Relaxed surfaces of KHf3N4 (R-3m)

Miller indices refer to the conventional cell with roughly a = 3.2 Å, c = 34.8 Å. A slab's termination, or an adsorbate's site, needn't be the most stable one. Unless it was free, the lattice is the bulk crystal's, which may come from another functional.

A (0001) slab (6 Hf, 2 K and 8 N atoms), relaxed in r2SCAN:
16
Lattice="3.2374 0 0 0 5.6073 0 0 0 27.247" pbc="T T F"
K 0 5.542 7.874
N 1.619 0.911 9.917
N 0 3.767 9.967
Hf 0 1.887 10.819
Hf 1.619 4.667 10.896
N 1.619 2.794 12.343
N 0 0.008 12.366
Hf 1.619 0.935 13.624
Hf 0 3.738 13.624
N 0 1.861 14.881
N 1.619 4.683 14.904
Hf 1.619 2.809 16.351
Hf 0 5.589 16.428
N 1.619 0.958 17.33
N 0 3.71 17.28
K 0 1.935 19.373

A (01-18) slab (15 Hf, 5 K and 20 N atoms), relaxed in r2SCAN:
40
Lattice="3.2374 0 0 0 13.8738 0 0 0 25.7319" pbc="T T F"
K 1.619 6.38 7.65
N 0 3.927 7.805
Hf 1.619 2.746 8.09
N 0 0.854 8.177
N 0 11.742 8.327
N 0 8.754 8.421
Hf 1.619 13.283 8.361
Hf 1.619 10.079 8.47
N 1.619 2.545 10.167
K 0 4.877 10.394
N 1.619 13.374 10.448
Hf 0 1.248 10.472
Hf 0 8.415 10.571
N 1.619 10.135 10.572
Hf 0 11.733 10.638
N 1.619 7.097 10.795
N 0 1.007 12.548
Hf 1.619 13.541 12.828
K 1.619 3.298 12.866
Hf 1.619 6.929 12.904
N 0 8.594 12.864
Hf 1.619 10.235 12.866
N 0 11.876 12.868
N 0 5.589 13.184
N 1.619 13.372 14.937
Hf 0 8.737 15.094
N 1.619 10.334 15.16
Hf 0 12.055 15.161
K 0 1.718 15.338
Hf 0 5.347 15.26
N 1.619 7.095 15.284
N 1.619 4.05 15.565
Hf 1.619 10.39 17.262
N 0 11.716 17.311
Hf 1.619 7.186 17.371
N 0 8.728 17.405
Hf 1.619 3.85 17.642
N 0 5.742 17.555
N 0 2.668 17.927
K 1.619 0.216 18.082

A (0 1 -1 11) slab (30 Hf, 10 K and 40 N atoms), relaxed in r2SCAN:
80
Lattice="6.4748 0 0 1.6187 15.5649 0 0 0 26.0857" pbc="T T F"
K 6.476 0.677 7.349
N 1.593 2.459 8.438
N 4.881 2.46 8.438
Hf 3.237 3.707 8.675
Hf 6.475 3.778 8.73
N 1.623 5.387 8.825
N 4.852 5.387 8.826
Hf 3.237 6.872 9.104
Hf 6.474 6.889 9.108
N 1.617 8.335 9.139
N 4.857 8.335 9.138
N 1.62 11.39 9.199
N 4.856 11.383 9.208
Hf 3.237 10.167 9.327
Hf 6.476 10.17 9.329
K 3.272 13.718 9.505
K 6.445 13.719 9.508
N 6.475 0.367 10.425
N 3.238 0.375 10.481
Hf 1.627 1.715 10.46
Hf 4.847 1.715 10.46
N 3.237 3.425 10.764
N 6.475 3.429 10.792
Hf 1.625 4.997 11.11
Hf 4.849 4.998 11.11
N 3.237 6.645 11.188
N 6.474 6.646 11.187
N 3.237 9.679 11.357
N 6.476 9.679 11.359
Hf 1.62 8.349 11.484
Hf 4.855 8.349 11.484
K 1.62 11.904 11.899
K 4.855 11.896 11.91
Hf 1.619 15.431 12.495
Hf 4.856 15.43 12.511
N 3.236 14.072 12.583
N 6.477 14.071 12.583
N 1.615 1.527 12.753
N 4.86 1.527 12.754
Hf 3.237 3.149 13.043
Hf 6.475 3.158 13.043
N 1.623 4.779 13.332
N 4.852 4.78 13.332
N 1.621 7.799 13.502
N 4.854 7.8 13.502
Hf 3.237 6.44 13.591
Hf 6.475 6.442 13.575
K 3.236 9.967 14.186
K 6.476 9.975 14.176
Hf 3.236 13.523 14.602
Hf 6.476 13.522 14.602
N 1.619 12.192 14.729
N 4.855 12.192 14.727
N 1.619 15.227 14.898
N 4.856 15.225 14.899
Hf 1.612 1.309 14.976
Hf 4.863 1.309 14.975
N 3.238 2.877 15.294
N 6.475 2.881 15.322
Hf 1.61 4.592 15.625
Hf 4.865 4.591 15.625
N 6.474 5.931 15.604
N 3.237 5.939 15.661
K 1.584 8.154 16.581
K 4.886 8.152 16.578
Hf 1.619 11.704 16.759
Hf 4.855 11.701 16.756
N 3.236 10.481 16.886
N 6.475 10.488 16.877
N 3.239 13.536 16.947
N 6.474 13.536 16.948
Hf 1.619 14.999 16.982
Hf 4.856 14.982 16.978
N 1.615 0.919 17.26
N 4.861 0.919 17.259
Hf 3.237 2.528 17.356
Hf 6.475 2.6 17.411
N 1.644 3.847 17.648
N 4.831 3.847 17.648
K 3.236 5.629 18.737

A (01-15) slab (12 Hf, 4 K and 16 N atoms), relaxed in r2SCAN with the first 11 atoms held:
32
Lattice="3.2374 0 0 1.6187 12.5865 0 0 0 25.8975" pbc="T T F"
N 3.237 3.152 11.219
Hf 1.619 1.609 11.609
N 3.237 0.067 11.999
Hf 3.237 10.969 12.332
N 1.619 9.71 12.835
K 3.237 7.382 12.911
N 1.619 5.054 12.987
Hf 3.237 3.795 13.49
N 1.619 2.111 13.823
Hf 3.237 0.569 14.213
N 3.237 11.613 14.602
N 1.619 6.825 7.696
Hf 3.237 5.836 8.204
N 1.619 4.003 8.747
Hf 3.237 2.69 9.17
N 1.619 1.132 9.429
K 1.619 8.61 9.634
Hf 1.619 12.148 9.933
N 3.237 10.865 10.201
N 3.237 6.123 10.34
Hf 1.619 4.965 10.864
Hf 1.619 9.867 14.923
N 3.237 8.664 15.516
N 3.237 3.924 15.624
Hf 1.619 2.637 15.913
K 1.619 6.207 15.936
N 3.237 1.037 16.401
Hf 3.237 12.121 16.652
N 1.619 10.731 17.103
Hf 3.237 9 17.576
N 1.619 7.966 18.263
K 3.237 6.361 19.716
